Relaxed crystal structures

ZnNiMn3O8 (R-3m), relaxed in r2SCAN+U:
{"group": "R-3m", "cell": {"a": 5.804, "c": 14.531}, "sites": [["Zn", "3a", 0, 0, 0], ["Ni", "3b", 0, 0, 0.5], ["Mn", "9e", 0.5, 0, 0], ["O", "6c", 0, 0, 0.2668], ["O", "18h", 0.1527, 0.8473, 0.5967]]}

MgNiPt3O8 (R-3m), relaxed in r2SCAN+U:
{"group": "R-3m", "cell": {"a": 6.168, "c": 14.376}, "sites": [["Mg", "3a", 0, 0, 0], ["Ni", "3b", 0, 0, 0.5], ["Pt", "9e", 0.5, 0, 0], ["O", "6c", 0, 0, 0.2661], ["O", "18h", 0.1555, 0.8445, 0.5931]]}

CdNiPt3O8 (R-3m), relaxed in r2SCAN+U:
{"group": "R-3m", "cell": {"a": 6.303, "c": 14.616}, "sites": [["Cd", "3a", 0, 0, 0], ["Ni", "3b", 0, 0, 0.5], ["Pt", "9e", 0.5, 0, 0], ["O", "6c", 0, 0, 0.2688], ["O", "18h", 0.1461, 0.8539, 0.5927]]}

ZnNiPt3O8 (R-3m), relaxed in r2SCAN+U:
{"group": "R-3m", "cell": {"a": 6.181, "c": 14.372}, "sites": [["Zn", "3a", 0, 0, 0], ["Ni", "3b", 0, 0, 0.5], ["Pt", "9e", 0.5, 0, 0], ["O", "6c", 0, 0, 0.2663], ["O", "18h", 0.1549, 0.8451, 0.5935]]}

NiRh3SbO8 (R-3m), relaxed in r2SCAN+U:
{"group": "R-3m", "cell": {"a": 6.183, "c": 13.73}, "sites": [["Sb", "3a", 0, 0, 0], ["Ni", "3b", 0, 0, 0.5], ["Rh", "9e", 0.5, 0, 0], ["O", "6c", 0, 0, 0.2622], ["O", "18h", 0.1637, 0.8363, 0.5932]]}

HgNiPt3O8 (R-3m), relaxed in r2SCAN+U:
{"group": "R-3m", "cell": {"a": 6.36, "c": 14.668}, "sites": [["Hg", "3a", 0, 0, 0], ["Ni", "3b", 0, 0, 0.5], ["Pt", "9e", 0.5, 0, 0], ["O", "6c", 0, 0, 0.2694], ["O", "18h", 0.1426, 0.8574, 0.593]]}

MgNiGe3O8 (R-3m), relaxed in r2SCAN:
{"group": "R-3m", "cell": {"a": 5.786, "c": 14.514}, "sites": [["Mg", "3a", 0, 0, 0], ["Ni", "3b", 0, 0, 0.5], ["Ge", "9e", 0.5, 0, 0], ["O", "6c", 0, 0, 0.2647], ["O", "18h", 0.154, 0.846, 0.5971]]}

MgNiTi3O8 (R-3m), relaxed in r2SCAN+U:
{"group": "R-3m", "cell": {"a": 5.981, "c": 14.303}, "sites": [["Mg", "3a", 0, 0, 0], ["Ni", "3b", 0, 0, 0.5], ["Ti", "9e", 0.5, 0, 0], ["O", "6c", 0, 0, 0.2649], ["O", "18h", 0.1556, 0.8444, 0.5954]]}

CdNiPd3O8 (R-3m), relaxed in r2SCAN+U:
{"group": "R-3m", "cell": {"a": 6.221, "c": 14.585}, "sites": [["Cd", "3a", 0, 0, 0], ["Ni", "3b", 0, 0, 0.5], ["Pd", "9e", 0.5, 0, 0], ["O", "6c", 0, 0, 0.2668], ["O", "18h", 0.1464, 0.8536, 0.5924]]}
